Relaxed structures from a DFT study of these cases:
- the Al-O pair (Al on Cu's site and interstitial O) in Cu (Fm-3m); 108-site supercell
- Al on Cu's site in Cu (Fm-3m); 108-site supercell
- interstitial O in Cu (Fm-3m); 108-site supercell

They can include metastable forms, forms that only their symmetry keeps from distorting, and reference structures, such as a clean host or a free molecule. Many lattices were held, and may come from another functional. Learned potentials proposed many of the starting structures, and made any amorphous part.

A supercell with Al in place of Cu and interstitial O (1 Al, 107 Cu and 1 O atoms), relaxed in r2SCAN:
109
Lattice="0 0 10.7158 10.7158 0 0 0 10.7158 0" pbc="T T T"
O 7.144 0 1.53
Cu 1.786 0 1.785
Cu 5.165 0 1.833
Cu 9.123 0 1.833
Cu 0.032 1.82 1.788
Cu 3.54 1.82 1.788
Cu 7.144 1.979 1.833
Cu 1.786 3.588 1.787
Cu 5.324 3.604 1.788
Cu 8.964 3.604 1.788
Cu 0.016 5.358 1.787
Cu 3.556 5.358 1.787
Cu 7.144 5.358 1.785
Cu 1.786 7.128 1.787
Cu 5.324 7.112 1.788
Cu 8.964 7.112 1.788
Cu 7.144 8.737 1.833
Cu 0.032 8.896 1.788
Cu 3.54 8.896 1.788
Cu 0.04 0 3.607
Cu 3.532 0 3.607
Cu 1.786 1.802 3.586
Cu 5.333 1.811 3.596
Cu 8.955 1.811 3.596
Cu 0.013 3.585 3.583
Cu 3.559 3.585 3.583
Cu 7.144 3.612 3.607
Cu 1.786 5.358 3.58
Cu 5.342 5.358 3.586
Cu 8.945 5.358 3.586
Cu 0.013 7.131 3.583
Cu 3.559 7.131 3.583
Cu 7.144 7.104 3.607
Cu 1.786 8.914 3.586
Cu 5.333 8.905 3.596
Cu 8.955 8.905 3.596
Cu 7.144 0 3.681
Cu 1.786 0 5.371
Cu 5.339 0 5.368
Cu 8.949 0 5.368
Cu 0.011 1.798 5.369
Cu 3.561 1.798 5.369
Cu 7.144 1.805 5.368
Cu 1.786 3.581 5.363
Cu 5.346 3.583 5.369
Cu 8.942 3.583 5.369
Cu 0.009 5.358 5.363
Cu 3.563 5.358 5.363
Cu 7.144 5.358 5.371
Cu 1.786 7.135 5.363
Cu 5.346 7.133 5.369
Cu 8.942 7.133 5.369
Cu 0.011 8.918 5.369
Cu 3.561 8.918 5.369
Cu 7.144 8.911 5.368
Cu 0.014 0 7.13
Cu 3.558 0 7.13
Cu 7.144 0 7.143
Cu 1.786 1.795 7.137
Cu 5.349 1.795 7.138
Cu 8.939 1.795 7.138
Cu 0.008 3.58 7.139
Cu 3.564 3.58 7.139
Cu 7.144 3.586 7.13
Cu 1.786 5.358 7.137
Cu 5.349 5.358 7.137
Cu 8.939 5.358 7.137
Cu 0.008 7.136 7.139
Cu 3.564 7.136 7.139
Cu 7.144 7.13 7.13
Cu 1.786 8.921 7.137
Cu 5.349 8.921 7.138
Cu 8.939 8.921 7.138
Cu 1.786 0 8.909
Cu 5.305 0 8.9
Cu 8.982 0 8.9
Cu 0.018 1.801 8.91
Cu 3.554 1.801 8.91
Cu 7.144 1.838 8.9
Cu 1.786 3.582 8.916
Cu 5.343 3.59 8.91
Cu 8.945 3.59 8.91
Cu 0.01 5.358 8.916
Cu 3.562 5.358 8.916
Cu 7.144 5.358 8.909
Cu 1.786 7.134 8.916
Cu 5.343 7.125 8.91
Cu 8.945 7.125 8.91
Cu 0.018 8.915 8.91
Cu 3.554 8.915 8.91
Cu 7.144 8.877 8.9
Al 7.144 0 10.477
Cu 0.028 0 10.693
Cu 3.544 0 10.693
Cu 1.786 1.798 10.703
Cu 5.317 1.827 10.689
Cu 8.971 1.827 10.689
Cu 0.019 3.591 10.703
Cu 3.552 3.591 10.703
Cu 7.144 3.6 10.693
Cu 1.786 5.358 10.704
Cu 5.346 5.358 10.703
Cu 8.942 5.358 10.703
Cu 0.019 7.124 10.703
Cu 3.552 7.124 10.703
Cu 7.144 7.116 10.693
Cu 1.786 8.918 10.703
Cu 5.317 8.888 10.689
Cu 8.971 8.888 10.689

A supercell with Al in place of Cu and interstitial O (1 Al, 107 Cu and 1 O atoms), relaxed in r2SCAN:
109
Lattice="0 0 10.7158 10.7158 0 0 0 10.7158 0" pbc="T T T"
Cu 1.826 0.033 1.79
Cu 5.324 0.029 1.797
Cu 8.928 0.166 1.784
Cu 0.031 1.811 1.789
Cu 3.573 1.803 1.792
Cu 7.115 1.82 1.797
Cu 1.8 3.571 1.79
Cu 5.34 3.57 1.792
Cu 8.934 3.573 1.79
Cu 0.032 5.326 1.786
Cu 3.572 5.344 1.79
Cu 7.111 5.318 1.79
Cu 8.922 6.941 1.778
Cu 1.818 7.111 1.786
Cu 5.333 7.113 1.789
Cu 0.203 8.938 1.778
Cu 3.571 8.926 1.79
Cu 6.978 8.932 1.784
O 8.966 8.894 1.822
Cu 0.025 0.024 3.597
Cu 3.573 0.012 3.591
Cu 7.12 0.024 3.606
Cu 1.797 1.798 3.584
Cu 5.343 1.801 3.59
Cu 8.933 1.811 3.603
Cu 0.013 3.571 3.584
Cu 3.568 3.576 3.584
Cu 7.132 3.571 3.591
Cu 5.346 5.347 3.584
Cu 8.93 5.326 3.604
Cu 1.794 5.35 3.58
Cu 0.019 7.125 3.591
Cu 3.572 7.131 3.584
Cu 7.12 7.118 3.597
Cu 1.818 8.93 3.604
Cu 5.333 8.927 3.603
Cu 8.922 8.938 3.775
Cu 1.796 0.008 5.368
Cu 5.343 0.011 5.375
Cu 8.934 0.033 5.398
Cu 0.012 1.798 5.369
Cu 3.566 1.798 5.364
Cu 7.133 1.801 5.375
Cu 1.789 3.578 5.361
Cu 5.346 3.578 5.364
Cu 8.934 3.571 5.372
Cu 7.135 5.348 5.368
Cu 0.008 5.35 5.365
Cu 3.566 5.355 5.361
Cu 1.794 7.136 5.365
Cu 5.346 7.132 5.369
Cu 8.93 7.111 5.39
Cu 0.032 8.93 5.39
Cu 3.572 8.926 5.372
Cu 7.111 8.926 5.398
Cu 0.02 0.012 7.145
Cu 3.563 0.008 7.135
Cu 7.13 0.014 7.144
Cu 1.792 1.798 7.138
Cu 5.34 1.804 7.136
Cu 8.936 1.803 7.145
Cu 0.012 3.576 7.14
Cu 3.563 3.581 7.135
Cu 7.135 3.581 7.135
Cu 8.934 5.344 7.144
Cu 1.789 5.355 7.138
Cu 5.346 5.352 7.138
Cu 0.013 7.131 7.144
Cu 3.568 7.132 7.14
Cu 7.132 7.124 7.145
Cu 1.8 8.926 7.144
Cu 5.34 8.924 7.145
Cu 8.934 8.926 7.143
Cu 1.803 0.011 8.915
Cu 5.325 0.016 8.897
Cu 8.941 0.029 8.896
Cu 0.018 1.801 8.915
Cu 3.564 1.804 8.912
Cu 7.127 1.819 8.897
Cu 1.792 3.578 8.918
Cu 5.34 3.58 8.912
Cu 8.936 3.57 8.912
Cu 0.012 5.347 8.918
Cu 7.133 5.341 8.915
Cu 3.566 5.352 8.918
Cu 1.797 7.132 8.918
Cu 5.343 7.126 8.915
Cu 8.933 7.113 8.904
Cu 0.031 8.927 8.904
Cu 3.573 8.924 8.912
Cu 7.115 8.919 8.896
Cu 8.928 8.932 10.55
Cu 0.034 0.024 10.692
Cu 3.572 0.014 10.702
Al 7.094 0.05 10.666
Cu 1.803 1.801 10.705
Cu 5.325 1.819 10.699
Cu 8.941 1.82 10.687
Cu 0.02 3.571 10.704
Cu 3.563 3.581 10.707
Cu 7.13 3.571 10.702
Cu 1.796 5.348 10.707
Cu 5.343 5.341 10.705
Cu 8.934 5.318 10.683
Cu 0.025 7.118 10.692
Cu 3.573 7.124 10.704
Cu 7.12 7.11 10.692
Cu 1.826 8.926 10.683
Cu 5.324 8.919 10.687

A supercell with Al in place of Cu and interstitial O (1 Al, 107 Cu and 1 O atoms), relaxed in r2SCAN:
109
Lattice="0 0 10.7158 10.7158 0 0 0 10.7158 0" pbc="T T T"
Al 7.171 0 0.03
Cu 10.69 0 0.032
Cu 1.762 1.814 0.024
Cu 5.371 1.822 0.026
Cu 8.94 1.807 0.012
Cu 3.569 3.605 0.03
Cu 7.157 3.589 0.011
Cu 10.708 3.588 0.011
Cu 1.774 5.358 0.013
Cu 5.369 5.358 0.014
Cu 8.934 5.358 0.008
Cu 3.569 7.11 0.03
Cu 7.157 7.127 0.011
Cu 10.708 7.128 0.011
Cu 1.762 8.902 0.024
Cu 5.371 8.894 0.026
Cu 8.94 8.909 0.012
Cu 3.57 0 0.173
Cu 1.758 0 1.817
Cu 5.375 0 1.827
Cu 8.939 0 1.811
Cu 3.57 1.817 1.817
Cu 7.155 1.808 1.808
Cu 10.708 1.801 1.802
Cu 1.777 3.586 1.799
Cu 5.366 3.588 1.803
Cu 8.933 3.583 1.797
Cu 3.57 5.358 1.801
Cu 7.153 5.358 1.798
Cu 10.71 5.358 1.796
Cu 1.777 7.13 1.799
Cu 5.366 7.128 1.803
Cu 8.933 7.133 1.797
Cu 3.57 8.899 1.817
Cu 7.155 8.908 1.808
Cu 10.708 8.915 1.802
Cu 3.567 0 3.579
Cu 7.157 0 3.577
Cu 10.706 0 3.575
Cu 1.774 1.801 3.574
Cu 5.367 1.803 3.576
Cu 8.933 1.797 3.575
Cu 3.57 3.587 3.573
Cu 7.153 3.584 3.577
Cu 10.71 3.582 3.574
Cu 1.777 5.358 3.573
Cu 5.365 5.358 3.575
Cu 8.932 5.358 3.574
Cu 3.57 7.129 3.573
Cu 7.153 7.131 3.577
Cu 10.71 7.133 3.574
Cu 1.774 8.915 3.574
Cu 5.367 8.913 3.576
Cu 8.933 8.918 3.575
Cu 1.755 0 5.326
Cu 5.385 0 5.327
Cu 8.932 0 5.344
Cu 3.57 1.818 5.328
Cu 7.155 1.8 5.347
Cu 10.706 1.798 5.346
Cu 1.777 3.585 5.346
Cu 5.367 3.586 5.346
Cu 3.571 5.358 5.344
Cu 10.709 5.358 5.35
Cu 1.777 7.13 5.346
Cu 5.367 7.13 5.346
Cu 3.57 8.898 5.328
Cu 7.155 8.916 5.347
Cu 10.706 8.917 5.346
Cu 8.931 3.582 5.35
Cu 7.153 5.358 5.351
Cu 8.931 7.134 5.35
Cu 3.569 0 6.956
Cu 7.172 0 7.111
Cu 10.691 0 7.106
Cu 1.763 1.813 7.118
Cu 5.379 1.814 7.118
Cu 8.934 1.802 7.128
Cu 3.571 3.602 7.113
Cu 7.155 3.587 7.13
Cu 10.707 3.587 7.131
Cu 1.774 5.358 7.129
Cu 5.369 5.358 7.129
Cu 8.931 5.358 7.134
Cu 3.571 7.114 7.113
Cu 7.155 7.129 7.13
Cu 10.707 7.129 7.131
Cu 1.763 8.903 7.118
Cu 5.379 8.902 7.118
Cu 8.934 8.914 7.128
Cu 1.593 0 8.929
O 3.553 0 8.915
Cu 5.524 0 8.927
Cu 8.952 0 8.917
Cu 7.173 1.821 8.919
Cu 10.689 1.822 8.925
Cu 3.573 1.968 8.932
Cu 1.757 3.603 8.928
Cu 5.386 3.605 8.927
Cu 8.932 3.588 8.927
Cu 3.571 5.358 8.929
Cu 7.159 5.358 8.927
Cu 10.704 5.358 8.928
Cu 1.757 7.112 8.928
Cu 5.386 7.111 8.927
Cu 8.932 7.128 8.927
Cu 3.573 8.748 8.932
Cu 7.173 8.895 8.919
Cu 10.689 8.894 8.925

A supercell with Al in place of Cu and interstitial O (1 Al, 107 Cu and 1 O atoms), relaxed in r2SCAN:
109
Lattice="0 0 10.7158 10.7158 0 0 0 10.7158 0" pbc="T T T"
Cu 1.788 1.792 0.006
Cu 8.994 1.812 0.018
Cu 0.024 3.59 0.007
Cu 3.518 3.626 0.008
Cu 7.16 3.607 0.017
Cu 1.775 5.368 0.007
Cu 5.352 5.355 0.006
Cu 8.948 5.369 0.008
Cu 0.019 7.124 0.004
Cu 3.554 7.12 0.007
Cu 7.149 7.129 0.005
Cu 1.775 8.912 0.008
Cu 5.332 8.866 0.018
Cu 0.015 10.711 0.005
Cu 3.536 10.699 0.017
Cu 5.188 1.956 0.157
Al 7.319 10.54 0.176
Cu 8.994 0.015 1.85
Cu 0.026 1.801 1.808
Cu 3.518 1.792 1.845
Cu 1.775 3.59 1.805
Cu 5.352 3.626 1.845
Cu 8.939 3.58 1.795
Cu 0.003 5.362 1.798
Cu 3.554 5.369 1.805
Cu 7.151 5.369 1.804
Cu 1.782 7.141 1.798
Cu 5.343 7.118 1.808
Cu 8.943 7.136 1.799
Cu 0.008 8.916 1.799
Cu 3.564 8.921 1.795
Cu 7.129 8.866 1.85
Cu 1.775 10.708 1.804
Cu 7.162 1.812 1.85
Cu 5.332 10.698 1.85
Cu 1.776 1.795 3.591
Cu 5.347 1.797 3.584
Cu 8.952 1.801 3.598
Cu 0.005 3.586 3.577
Cu 3.556 3.588 3.588
Cu 7.15 3.59 3.596
Cu 1.78 5.364 3.58
Cu 5.349 5.368 3.591
Cu 8.942 5.362 3.575
Cu 0.006 7.138 3.578
Cu 3.558 7.139 3.577
Cu 7.148 7.124 3.591
Cu 1.782 8.918 3.575
Cu 5.343 8.907 3.598
Cu 8.943 8.916 3.58
Cu 0.019 10.712 3.591
Cu 3.554 10.709 3.596
Cu 7.149 10.711 3.587
Cu 0.019 1.795 5.348
Cu 3.558 1.794 5.349
Cu 5.35 3.586 5.349
Cu 8.948 3.59 5.347
Cu 7.151 5.368 5.347
Cu 5.349 7.125 5.348
Cu 3.554 8.911 5.347
Cu 7.151 8.912 5.347
Cu 1.775 10.709 5.347
Cu 8.948 10.708 5.347
Cu 7.15 1.792 5.36
Cu 1.786 3.583 5.358
Cu 0.008 5.364 5.352
Cu 3.561 5.358 5.358
Cu 1.78 7.136 5.352
Cu 8.942 7.141 5.354
Cu 0.003 8.918 5.354
Cu 5.352 10.709 5.36
Cu 1.778 1.794 7.13
Cu 5.344 1.799 7.108
Cu 8.989 1.792 7.09
Cu 0.016 3.588 7.128
Cu 3.569 3.575 7.141
Cu 7.152 3.626 7.09
Cu 1.786 5.358 7.133
Cu 5.35 5.366 7.13
Cu 8.948 5.369 7.125
Cu 0.005 7.139 7.13
Cu 3.556 7.128 7.128
Cu 7.15 7.12 7.125
Cu 1.775 8.911 7.125
Cu 5.352 8.871 7.09
Cu 8.939 8.921 7.136
Cu 0.024 10.709 7.125
Cu 3.518 10.707 7.09
Cu 7.16 10.699 7.108
Cu 7.301 1.956 8.76
Cu 5.188 10.559 8.76
Cu 0.012 1.797 8.919
Cu 3.536 1.799 8.916
Cu 1.778 3.586 8.922
Cu 5.344 3.608 8.916
Cu 8.989 3.626 8.924
Cu 0.019 5.368 8.921
Cu 3.558 5.366 8.922
Cu 7.15 5.355 8.924
Cu 1.776 7.125 8.921
Cu 5.347 7.131 8.919
Cu 8.952 7.118 8.915
Cu 0.026 8.907 8.915
Cu 3.518 8.871 8.924
Cu 7.162 8.866 8.904
Cu 1.788 10.709 8.924
Cu 8.994 10.698 8.904
O 6.322 0.821 9.894
Cu 8.994 8.866 10.701
